Relaxed structures: I4/mmm PbF4(001) on Fd-3m ZnGa2O4(100)

2 cells of PbF4(001) on 1 of ZnGa2O4(100), with [1-10] along [011]; the film is strained by −2.8% and −2.8% in the plane and +0.4% along its normal. The learned potential PET-MAD placed the film on the substrate, for up to three pairs of terminations. DFT then relaxed up to 6 Å on each side of the interface, with the rest of the substrate held and the rest of the film rigid, and the same atoms of each slab alone.

The interface (40 F, 18 Ga, 36 O, 10 Pb and 9 Zn atoms), relaxed in r2SCAN+rVV10:
113
Lattice="5.8848 0 0 0 5.8848 0 0 0 51.84" pbc="T T F"
O 1.43 2.676 6.632
O 4.224 3.878 6.652
Ga 5.842 3.439 6.995
Zn 2.922 2.997 7.688
O 0.058 4.543 8.741
O 5.827 1.24 8.79
O 2.95 1.308 8.914
Ga 4.431 5.833 8.938
Ga 1.42 0.058 8.992
O 2.896 4.616 8.996
Zn 0.006 2.873 9.919
O 1.605 0.027 10.926
O 4.272 5.873 10.898
Ga 2.963 1.48 10.951
O 1.61 2.937 11.048
O 4.279 2.945 11.045
Ga 2.927 4.418 10.969
Zn 5.872 0.001 12.034
O 2.942 1.605 12.946
O 2.942 4.279 12.946
Ga 1.471 2.942 13.041
Ga 4.414 2.942 13.041
O 0 1.605 13.136
O 0 4.279 13.136
Zn 2.942 0 14.081
O 1.337 2.942 15.026
O 4.548 2.942 15.026
Ga 0 1.471 15.121
Ga 0 4.414 15.121
O 1.337 0 15.216
O 4.548 0 15.216
Zn 2.942 2.942 16.162
O 0 1.337 17.107
O 0 4.548 17.107
Ga 1.471 0 17.202
Ga 4.414 0 17.202
O 2.942 1.337 17.297
O 2.942 4.548 17.297
Zn 0 2.942 18.242
O 1.605 0 19.187
O 4.279 0 19.187
Ga 2.942 1.471 19.282
Ga 2.942 4.414 19.282
O 1.605 2.942 19.377
O 4.279 2.942 19.377
Zn 5.884 0.036 20.324
O 2.946 1.607 21.277
O 2.949 4.273 21.266
Ga 1.466 2.935 21.356
Ga 4.428 2.933 21.351
O 0.01 4.284 21.387
O 0.014 1.616 21.469
Zn 3.012 5.882 22.426
O 1.275 2.999 23.316
O 4.579 3.002 23.343
Ga 5.866 4.5 23.324
O 4.646 0.015 23.456
Ga 5.843 1.48 23.539
O 1.406 5.825 23.641
Zn 2.924 3.075 24.313
F 0.273 1.529 25.383
O 2.927 1.508 25.519
Ga 1.831 5.863 25.527
O 2.812 4.28 25.83
F 0.163 4.886 25.917
Pb 2.819 2.604 27.273
F 4.284 0.632 27.447
F 1.494 0.51 27.482
F 4.737 3.402 27.714
F 1.275 3.751 28.129
Pb 5.672 5.246 28.092
F 2.929 2.112 29.23
F 0.053 1.646 29.526
F 3.276 4.958 29.524
F 0.102 4.862 30.022
F 1.618 0.394 31.519
F 4.574 0.395 31.515
Pb 0.155 1.873 31.518
F 1.631 3.338 31.515
F 4.561 3.336 31.519
Pb 3.097 4.815 31.518
F 3.095 1.871 33.388
F 0.153 4.813 33.388
F 0.154 1.869 33.508
F 3.096 4.811 33.508
F 1.631 0.395 35.376
F 4.561 0.394 35.379
Pb 3.097 1.873 35.379
F 1.618 3.336 35.379
F 4.574 3.338 35.376
Pb 0.155 4.815 35.379
F 0.153 1.871 37.248
F 3.095 4.813 37.248
F 3.096 1.869 37.369
F 0.154 4.811 37.369
F 1.618 0.394 39.24
F 4.574 0.395 39.236
Pb 0.155 1.873 39.239
F 1.631 3.338 39.236
F 4.561 3.336 39.24
Pb 3.097 4.815 39.239
F 0.156 1.871 41.222
F 3.098 1.869 41.233
F 0.156 4.811 41.233
F 3.098 4.813 41.222
Pb 3.1 1.867 43.21
Pb 0.158 4.81 43.21
F 1.637 0.387 43.278
F 4.565 0.391 43.275
F 1.623 3.333 43.275
F 4.579 3.329 43.278
F 3.094 1.868 45.172
F 0.151 4.811 45.172

The strained slab of I4/mmm PbF4(001) alone (40 F and 10 Pb atoms), relaxed in r2SCAN+rVV10:
50
Lattice="5.8848 0 0 0 5.8848 0 0 0 33.6" pbc="T T F"
F 3.187 1.801 6.971
F 0.235 4.733 6.972
F 5.019 0.687 8.867
Pb 3.184 1.795 8.926
F 1.351 2.904 8.867
F 4.293 3.629 8.878
Pb 0.242 4.737 8.928
F 2.076 5.846 8.86
F 3.177 1.794 10.899
F 0.243 4.748 10.901
F 0.232 1.811 11.072
F 3.18 4.75 11.072
F 1.696 0.331 13.047
F 4.652 0.333 13.043
Pb 0.233 1.81 13.046
F 1.709 3.275 13.043
F 4.638 3.274 13.047
Pb 3.175 4.752 13.046
F 3.173 1.808 14.916
F 0.231 4.751 14.916
F 0.232 1.806 15.036
F 3.174 4.749 15.036
F 1.709 0.333 16.904
F 4.638 0.331 16.907
Pb 3.175 1.81 16.906
F 1.696 3.274 16.907
F 4.652 3.275 16.904
Pb 0.233 4.752 16.906
F 0.231 1.808 18.776
F 3.173 4.751 18.776
F 3.174 1.806 18.896
F 0.232 4.749 18.896
F 1.696 0.331 20.768
F 4.652 0.333 20.764
Pb 0.233 1.81 20.767
F 1.709 3.275 20.764
F 4.638 3.274 20.768
Pb 3.175 4.752 20.767
F 0.234 1.808 22.75
F 3.176 1.806 22.761
F 0.234 4.748 22.761
F 3.176 4.75 22.75
Pb 3.178 1.805 24.738
Pb 0.236 4.747 24.738
F 1.715 0.324 24.806
F 4.643 0.328 24.803
F 1.701 3.27 24.803
F 4.657 3.267 24.806
F 3.172 1.806 26.7
F 0.229 4.748 26.7

The interface (40 F, 18 Ga, 36 O, 10 Pb and 9 Zn atoms), relaxed in r2SCAN+rVV10:
113
Lattice="5.8848 0 0 0 5.8848 0 0 0 53.76" pbc="T T F"
O 1.332 3.342 7.316
O 4.409 5.254 7.705
Ga 5.814 4.226 7.788
Zn 2.412 2.984 8.784
Ga 4.343 5.882 9.505
O 5.83 1.241 9.634
O 2.846 1.336 9.722
O 0.041 4.487 9.72
O 2.821 4.586 9.86
Ga 1.335 0.024 9.95
Zn 5.871 2.815 10.787
O 4.246 0.009 11.666
O 1.597 0.03 11.828
Ga 2.969 1.47 11.818
Ga 2.954 4.426 11.818
O 1.618 2.926 11.902
O 4.271 2.94 11.902
Zn 5.804 0 12.862
O 2.942 1.605 13.797
O 2.942 4.279 13.797
Ga 1.471 2.942 13.892
Ga 4.414 2.942 13.892
O 0 1.605 13.987
O 0 4.279 13.987
Zn 2.942 0 14.932
O 1.337 2.942 15.878
O 4.548 2.942 15.878
Ga 0 1.471 15.973
Ga 0 4.414 15.973
O 1.337 0 16.068
O 4.548 0 16.068
Zn 2.942 2.942 17.013
O 0 1.337 17.958
O 0 4.548 17.958
Ga 1.471 0 18.053
Ga 4.414 0 18.053
O 2.942 1.337 18.148
O 2.942 4.548 18.148
Zn 0 2.942 19.093
O 1.605 0 20.039
O 4.279 0 20.039
Ga 2.942 1.471 20.134
Ga 2.942 4.414 20.134
O 1.605 2.942 20.229
O 4.279 2.942 20.229
Zn 5.883 5.864 21.185
O 2.948 1.608 22.117
O 2.942 4.274 22.115
Ga 1.467 2.941 22.211
Ga 4.424 2.955 22.207
O 0 1.608 22.271
O 0.012 4.266 22.312
Zn 2.996 5.877 23.255
Ga 5.859 1.413 24.248
O 1.313 2.906 24.162
O 4.552 2.923 24.201
O 4.649 5.844 24.239
O 1.387 0.03 24.445
Ga 5.879 4.398 24.382
Zn 2.967 2.825 25.258
F 5.575 1.482 26.229
O 0.482 4.386 26.313
F 3.177 4.582 26.296
Ga 1.762 5.795 26.348
O 2.266 1.678 26.626
Pb 0.742 2.79 27.668
F 4.342 0.661 28.334
F 1.691 5.667 28.325
F 4.899 3.849 28.451
F 2.501 3.333 28.824
F 0.444 1.894 29.443
Pb 3.496 5.115 29.382
F 3.038 1.271 30.72
F 5.528 4.786 30.723
F 2.779 4.474 31.132
F 1.361 0.091 32.73
F 4.29 0.09 32.733
Pb 2.826 1.569 32.733
F 1.348 3.033 32.733
F 4.303 3.034 32.73
Pb 5.769 4.511 32.733
F 5.767 1.567 34.603
F 2.825 4.509 34.603
F 2.826 1.565 34.723
F 5.768 4.508 34.723
F 1.348 0.09 36.594
F 4.303 0.091 36.591
Pb 5.769 1.569 36.593
F 1.361 3.034 36.591
F 4.29 3.033 36.594
Pb 2.826 4.511 36.593
F 2.825 1.567 38.463
F 5.767 4.509 38.463
F 5.768 1.565 38.583
F 2.826 4.508 38.583
F 1.361 0.091 40.451
F 4.29 0.09 40.455
Pb 2.826 1.569 40.454
F 1.348 3.033 40.455
F 4.303 3.034 40.451
Pb 5.769 4.511 40.454
F 2.828 1.567 42.437
F 5.77 1.565 42.448
F 2.828 4.507 42.448
F 5.77 4.509 42.437
Pb 5.772 1.564 44.425
Pb 2.83 4.506 44.425
F 1.352 0.087 44.49
F 4.309 0.083 44.493
F 1.366 3.026 44.493
F 4.295 3.029 44.49
F 5.766 1.564 46.387
F 2.823 4.507 46.387
